Relaxed structures: Mn4Al13Si4

In Mn4Al13Si4, one Mn atom in 8 was replaced by Fe or Cu. All runs used one cell of 42 atoms, in which the atoms and the lattice relaxed.

Mn4Al13Si4 (I-4m2), spin-polarized, relaxed in r2SCAN:
{"group": "I-4m2", "cell": {"a": 7.584, "c": 10.727}, "sites": [["Al", "2a", 0, 0, 0], ["Al", "4e", 0, 0, 0.306], ["Al", "4f", 0, 0.5, 0.5597], ["Al", "8g", 0.194, 0.194, 0.5], ["Al", "8h", 0.1902, 0.3098, 0.75], ["Mn", "8i", 0, 0.3135, 0.3433], ["Si", "8i", 0, 0.2588, 0.1295]]}

Mn4Al13Si4 (I-4m2), spin-polarized, relaxed in PBEsol:
{"group": "I-4m2", "cell": {"a": 7.577, "c": 10.717}, "sites": [["Al", "2a", 0, 0, 0], ["Al", "4e", 0, 0, 0.3058], ["Al", "4f", 0, 0.5, 0.5606], ["Al", "8g", 0.1942, 0.1942, 0.5], ["Al", "8h", 0.1893, 0.3107, 0.75], ["Mn", "8i", 0, 0.3136, 0.3433], ["Si", "8i", 0, 0.2596, 0.1299]]}

Mn4Al13Si4 (I-4m2), spin-polarized, relaxed in r2SCAN+rVV10:
{"group": "I-4m2", "cell": {"a": 7.573, "c": 10.713}, "sites": [["Al", "2a", 0, 0, 0], ["Al", "4e", 0, 0, 0.3059], ["Al", "4f", 0, 0.5, 0.5597], ["Al", "8g", 0.194, 0.194, 0.5], ["Al", "8h", 0.1901, 0.3099, 0.75], ["Mn", "8i", 0, 0.3137, 0.3432], ["Si", "8i", 0, 0.2587, 0.1294]]}

Fe substituting for Mn in Mn4Al13Si4 (I-4m2), 1 in 8, spin-polarized, relaxed in r2SCAN (doubtful):
42
Lattice="5.3702 -0.0016 5.3702 5.3687 0 -5.3687 -0.0016 10.7455 -0.0016" pbc="T T T"
Mn 3.683 3.686 -3.683
Al 5.364 5.373 -3.293
Al 6.023 2.685 -2.689
Al 4.731 8.058 -2.692
Al 2.684 10.088 -2.684
Al 5.366 10.741 -2.098
Mn 3.676 1.699 -1.693
Mn 1.685 3.686 -1.685
Mn 7.051 9.064 -1.671
Si 3.983 4.002 -1.385
Si 6.774 6.758 -1.385
Al 8.051 2.694 -0.651
Al 2.677 8.058 -0.638
Al 7.447 -0.002 0.003
Al 5.371 2.097 0.002
Al 2.076 5.373 -0.004
Al 5.383 5.379 0.014
Al 8.636 5.378 0
Al 5.37 8.658 0.001
Al 0.002 10.72 0.002
Al 3.271 10.741 -0.003
Al 8.055 8.063 0.643
Al 2.679 2.685 0.655
Si 9.357 1.386 1.376
Si 6.76 3.972 1.391
Si 3.984 6.758 1.405
Si 1.394 9.354 1.394
Mn 7.06 1.676 1.691
Mn 1.679 7.048 1.679
Mn 3.698 9.064 1.683
Al 5.372 -0.002 2.078
Al 2.69 0.632 2.69
Al 4.717 2.694 2.683
Al 2.679 4.732 2.679
Al 8.041 6.026 2.672
Al 6.012 8.063 2.686
Al 5.369 5.378 3.267
Fe 3.7 7.033 3.7
Si 6.745 1.386 3.988
Si 3.984 9.328 3.984
Al 5.367 3.306 5.367
Al 5.365 7.469 5.365

Fe substituting for Mn in Mn4Al13Si4 (I-4m2), 1 in 8, spin-polarized, relaxed in PBEsol:
42
Lattice="5.3553 0.0035 5.3553 5.3591 0 -5.3591 0.0035 10.7012 0.0035" pbc="T T T"
Si 3.971 1.387 -3.969
Al 5.356 5.352 -3.28
Al 6.004 2.671 -2.681
Al 4.716 8.027 -2.683
Al 2.689 10.05 -2.67
Al 5.361 10.7 -2.078
Mn 3.674 1.682 -1.685
Mn 7.044 9.024 -1.672
Si 1.39 1.387 -1.388
Si 3.968 3.968 -1.391
Si 6.762 6.738 -1.391
Al 8.035 2.685 -0.651
Al 2.676 8.027 -0.643
Al 7.439 0.003 0.001
Al 5.358 2.083 -0.001
Al 2.079 5.352 -0.003
Al 5.361 5.36 0.001
Al 8.619 5.358 -0.004
Al 5.363 8.617 0.004
Al 0.004 10.692 0.004
Al 3.281 10.7 0.002
Al 2.678 2.671 0.645
Al 8.041 8.034 0.65
Si 6.745 3.959 1.385
Si 3.968 6.738 1.403
Si 1.4 9.318 1.4
Mn 7.043 1.679 1.684
Mn 9.029 3.677 1.679
Mn 1.68 7.027 1.68
Mn 3.687 9.024 1.685
Al 5.36 0.003 2.08
Al 2.682 0.653 2.682
Al 4.709 2.685 2.675
Al 2.674 4.696 2.674
Al 8.025 6.007 2.666
Al 6.009 8.034 2.682
Al 5.355 5.358 3.26
Mn 7.038 3.677 3.669
Fe 3.687 7.018 3.687
Si 3.971 9.302 3.971
Al 5.353 3.277 5.353
Al 5.355 7.452 5.355

Fe substituting for Mn in Mn4Al13Si4 (I-4m2), 1 in 8, spin-polarized, relaxed in HSE03 (doubtful):
42
Lattice="5.4967 -0.016 5.4967 5.4797 0 -5.4797 -0.016 10.9475 -0.016" pbc="T T T"
Al 5.49 5.476 -3.373
Al 6.145 2.73 -2.745
Al 2.733 6.155 -2.747
Al 4.812 8.207 -2.747
Al 5.465 10.941 -2.114
Mn 7.212 9.197 -1.774
Mn 3.732 1.744 -1.747
Si 4.113 4.115 -1.367
Si 6.91 6.835 -1.366
Al 8.229 2.725 -0.665
Al 2.733 8.207 -0.668
Al 5.482 2.093 0.002
Al 0 3.378 0
Al 2.107 5.476 0.01
Al 5.491 5.496 0.011
Al 8.881 5.467 0.001
Al 5.476 8.838 -0.004
Al 3.366 10.941 -0.014
Al 7.568 10.926 -0.015
Al 2.735 2.73 0.666
Al 8.218 8.206 0.653
Si 9.594 1.353 1.38
Si 6.855 4.095 1.375
Si 4.113 6.835 1.43
Si 1.351 9.59 1.351
Mn 7.229 1.733 1.749
Mn 1.745 7.231 1.745
Mn 3.705 9.197 1.732
Mn 9.219 3.723 1.761
Al 5.465 10.926 2.089
Al 2.747 0.648 2.747
Al 4.815 2.725 2.749
Al 2.741 4.801 2.741
Al 6.133 8.206 2.738
Al 8.213 10.274 2.733
Al 5.48 5.467 3.401
Mn 7.241 3.723 3.739
Fe 3.774 7.161 3.774
Si 6.86 1.353 4.115
Si 4.096 9.507 4.096
Al 5.48 7.549 5.48
Al 5.458 10.914 5.458

Fe substituting for Mn in Mn4Al13Si4 (I-4m2), 1 in 8, spin-polarized, relaxed in HSE06 (doubtful):
42
Lattice="5.496 -0.0279 5.496 5.4632 0 -5.4632 -0.0279 10.9293 -0.0279" pbc="T T T"
Al 5.469 5.462 -3.364
Al 6.121 2.721 -2.736
Al 2.717 6.141 -2.746
Al 4.793 8.19 -2.745
Al 5.469 -0.01 -2.074
Mn 7.183 9.181 -1.771
Mn 3.738 1.73 -1.725
Si 4.1 4.088 -1.363
Si 6.892 6.823 -1.361
Al 8.214 2.71 -0.651
Al 2.718 8.19 -0.67
Al 3.389 -0.01 0.005
Al 5.471 2.08 0.007
Al -0.002 3.368 -0.002
Al 8.855 5.448 0.007
Al 2.099 5.462 0.005
Al 5.471 5.481 0.008
Al 5.461 8.82 -0.002
Al 7.542 10.897 -0.009
Al 2.727 2.721 0.658
Al 8.197 8.184 0.653
Si 1.342 9.577 1.342
Si 9.575 1.335 1.408
Si 6.832 4.08 1.369
Si 4.102 6.823 1.429
Mn 7.208 1.73 1.745
Mn 1.736 7.215 1.736
Mn 3.692 9.181 1.72
Mn 9.192 3.71 1.763
Al 5.454 10.897 2.078
Al 2.747 0.639 2.747
Al 2.732 4.785 2.732
Al 6.117 8.184 2.734
Al 8.195 10.254 2.731
Al 4.812 2.71 2.751
Al 5.47 5.448 3.392
Mn 7.227 3.71 3.729
Fe 3.77 7.134 3.77
Si 6.871 1.335 4.112
Si 4.083 9.482 4.083
Al 5.446 10.889 5.446
Al 5.471 7.528 5.471

Cu substituting for Mn in Mn4Al13Si4 (I-4m2), 1 in 8, spin-polarized, relaxed in r2SCAN (doubtful):
42
Lattice="5.3911 0.0159 5.3911 5.4036 0 -5.4036 0.016 10.7833 0.016" pbc="T T T"
Si 4.018 1.391 -4.006
Al 5.371 5.418 -3.354
Al 6.049 2.699 -2.714
Al 4.765 8.097 -2.698
Al 2.737 10.134 -2.667
Al 5.433 10.775 -2.091
Mn 3.712 1.685 -1.691
Mn 7.144 9.072 -1.647
Si 1.398 1.391 -1.386
Si 4.005 3.997 -1.398
Si 6.754 6.76 -1.372
Al 8.09 2.715 -0.649
Al 2.705 8.097 -0.639
Al 7.479 0.013 0.003
Al 5.405 2.099 0.001
Al 5.414 5.335 0.01
Al 2.049 5.418 -0.032
Al 8.63 5.403 -0.011
Al 0.018 7.567 0.018
Al 5.416 8.713 0.012
Al 3.313 10.775 0.029
Al 0.053 0.01 0.053
Al 2.69 2.699 0.646
Al 8.101 8.123 0.703
Si 6.798 3.973 1.395
Si 4.032 6.76 1.35
Si 1.444 9.395 1.444
Mn 7.104 1.678 1.701
Mn 9.104 3.712 1.686
Mn 1.719 7.072 1.719
Mn 3.756 9.072 1.74
Al 5.407 0.013 2.075
Al 2.698 0.671 2.698
Al 4.755 2.715 2.687
Al 2.662 4.703 2.662
Al 8.085 6.041 2.681
Al 6.106 8.123 2.697
Al 5.393 5.403 3.227
Mn 7.09 3.712 3.701
Cu 3.685 7.129 3.685
Si 4.052 9.464 4.052
Al 5.368 3.363 5.368

Cu substituting for Mn in Mn4Al13Si4 (I-4m2), 1 in 8, spin-polarized, relaxed in PBEsol:
42
Lattice="5.3457 0.0537 5.3457 5.3917 0 -5.3917 0.0537 10.7331 0.0537" pbc="T T T"
Si 4.016 1.397 -3.978
Al 5.359 5.393 -3.318
Al 6.033 2.694 -2.698
Al 4.792 8.063 -2.669
Al 2.783 10.086 -2.608
Al 5.46 10.736 -2.033
Mn 3.703 1.685 -1.689
Mn 7.147 9.062 -1.591
Si 1.414 1.397 -1.376
Si 3.972 3.984 -1.42
Si 6.753 6.759 -1.381
Al 8.058 2.732 -0.677
Al 2.723 8.063 -0.6
Al 7.463 0.047 -0.013
Al 5.384 2.105 -0.008
Al 2.074 5.393 -0.033
Al 5.363 5.359 -0.028
Al 8.576 5.404 -0.033
Al 5.414 8.664 0.022
Al 0.055 0.015 0.055
Al 0.052 7.541 0.052
Al 3.359 10.736 0.068
Al 2.694 2.694 0.641
Al 8.1 8.109 0.692
Si 6.753 3.967 1.362
Si 4.01 6.759 1.362
Si 1.499 9.345 1.499
Mn 9.036 3.731 1.644
Mn 7.08 1.699 1.688
Mn 1.712 7.03 1.712
Mn 3.8 9.062 1.756
Al 5.379 0.047 2.072
Al 8.025 6.058 2.634
Al 2.694 0.674 2.694
Al 4.715 2.732 2.667
Al 2.652 4.721 2.652
Al 6.084 8.109 2.709
Al 5.358 5.404 3.184
Mn 7.036 3.731 3.645
Cu 3.685 7.129 3.685
Si 4.053 9.441 4.053
Al 5.333 3.369 5.333

Cu substituting for Mn in Mn4Al13Si4 (I-4m2), 1 in 8, spin-polarized, relaxed in r2SCAN+rVV10 (doubtful):
42
Lattice="5.3721 0.0255 5.3721 5.4017 0 -5.4017 0.0256 10.7753 0.0256" pbc="T T T"
Si 4.016 1.387 -3.995
Al 5.372 5.417 -3.347
Al 6.014 2.69 -2.707
Al 4.767 8.091 -2.693
Al 2.746 10.152 -2.656
Al 5.432 10.77 -2.069
Mn 3.72 1.668 -1.682
Mn 7.129 9.075 -1.651
Si 1.406 1.387 -1.386
Si 4.002 3.98 -1.4
Si 6.753 6.764 -1.371
Al 8.08 2.718 -0.645
Al 2.709 8.091 -0.635
Al 0.045 0.021 0.045
Al 7.473 0.022 -0.012
Al 5.392 2.075 -0.009
Al 5.395 5.341 -0.006
Al 2.055 5.417 -0.03
Al 8.627 5.409 -0.021
Al 0.026 7.562 0.026
Al 5.414 8.717 0.012
Al 3.333 10.77 0.031
Al 2.694 2.69 0.612
Al 8.096 8.123 0.692
Si 6.78 3.988 1.379
Si 4.03 6.764 1.351
Si 1.445 9.391 1.445
Mn 7.077 1.689 1.675
Mn 9.097 3.726 1.66
Mn 1.72 7.066 1.72
Mn 3.751 9.075 1.727
Al 5.39 0.022 2.071
Al 2.688 0.678 2.688
Al 4.757 2.718 2.678
Al 2.669 4.71 2.669
Al 8.074 6.029 2.672
Al 6.094 8.123 2.694
Al 5.381 5.409 3.226
Mn 7.061 3.726 3.695
Cu 3.679 7.139 3.679
Si 4.041 9.467 4.041
Al 5.352 3.359 5.352

Cu substituting for Mn in Mn4Al13Si4 (I-4m2), 1 in 8, spin-polarized, relaxed in HSE03 (doubtful):
42
Lattice="5.5038 0.0034 5.5038 5.4847 0 -5.4847 0.0035 11.0144 0.0035" pbc="T T T"
Si 4.108 1.376 -4.105
Al 5.48 5.519 -3.417
Al 6.134 2.743 -2.752
Al 4.821 8.261 -2.728
Al 2.753 10.388 -2.732
Al 5.503 11.007 -2.096
Mn 3.756 1.743 -1.729
Mn 7.27 9.232 -1.728
Si 1.38 1.376 -1.377
Si 4.119 4.111 -1.365
Si 6.893 6.866 -1.339
Al 8.241 2.746 -0.666
Al 2.757 8.261 -0.663
Al 0.026 0.002 0.026
Al 7.583 0.001 0.011
Al 5.494 2.078 0.009
Al 2.068 5.519 -0.005
Al 5.499 5.483 0.014
Al 8.811 5.496 0.004
Al 0.022 7.75 0.022
Al 5.506 8.928 0.022
Al 3.389 11.007 0.019
Al 2.733 2.743 0.649
Al 8.242 8.306 0.729
Si 6.858 4.095 1.374
Si 4.145 6.866 1.408
Si 1.409 9.646 1.409
Mn 7.239 1.759 1.755
Mn 9.227 3.761 1.76
Mn 1.779 7.272 1.779
Mn 3.757 9.232 1.785
Al 5.496 0.001 2.098
Al 2.708 4.772 2.708
Al 2.75 0.678 2.75
Al 4.819 2.746 2.756
Al 8.244 6.184 2.76
Al 6.214 8.306 2.757
Al 5.488 5.496 3.326
Mn 7.244 3.761 3.742
Cu 3.8 7.262 3.8
Si 4.145 9.658 4.145
Al 5.488 3.429 5.488

Cu substituting for Mn in Mn4Al13Si4 (I-4m2), 1 in 8, spin-polarized, relaxed in HSE06 (doubtful):
42
Lattice="5.5016 0.0012 5.5016 5.4793 0 -5.4793 0.0013 11.0047 0.0013" pbc="T T T"
Si 4.102 1.376 -4.099
Al 5.474 5.512 -3.417
Al 6.125 2.739 -2.749
Al 4.817 8.252 -2.726
Al 2.747 10.383 -2.732
Al 5.496 10.996 -2.094
Mn 3.755 1.738 -1.725
Mn 7.262 9.222 -1.726
Si 1.38 1.376 -1.377
Si 4.114 4.105 -1.365
Si 6.887 6.857 -1.337
Al 8.235 2.743 -0.663
Al 2.754 8.252 -0.662
Al 0.027 0.004 0.027
Al 7.576 0 0.014
Al 5.489 2.072 0.01
Al 2.062 5.512 -0.006
Al 5.494 5.474 0.015
Al 8.803 5.489 0.007
Al 0.021 7.746 0.021
Al 5.502 8.921 0.023
Al 3.385 10.996 0.017
Al 2.73 2.739 0.646
Al 8.235 8.298 0.729
Si 6.853 4.089 1.374
Si 4.142 6.857 1.408
Si 1.407 9.638 1.407
Mn 7.232 1.757 1.753
Mn 9.22 3.757 1.758
Mn 1.777 7.264 1.777
Mn 3.753 9.222 1.783
Al 5.493 0 2.096
Al 2.75 0.677 2.75
Al 2.705 4.766 2.705
Al 4.817 2.743 2.755
Al 8.239 6.175 2.76
Al 6.208 8.298 2.756
Al 5.486 5.489 3.323
Mn 7.237 3.757 3.741
Cu 3.799 7.252 3.799
Si 4.142 9.648 4.142
Al 5.485 3.426 5.485
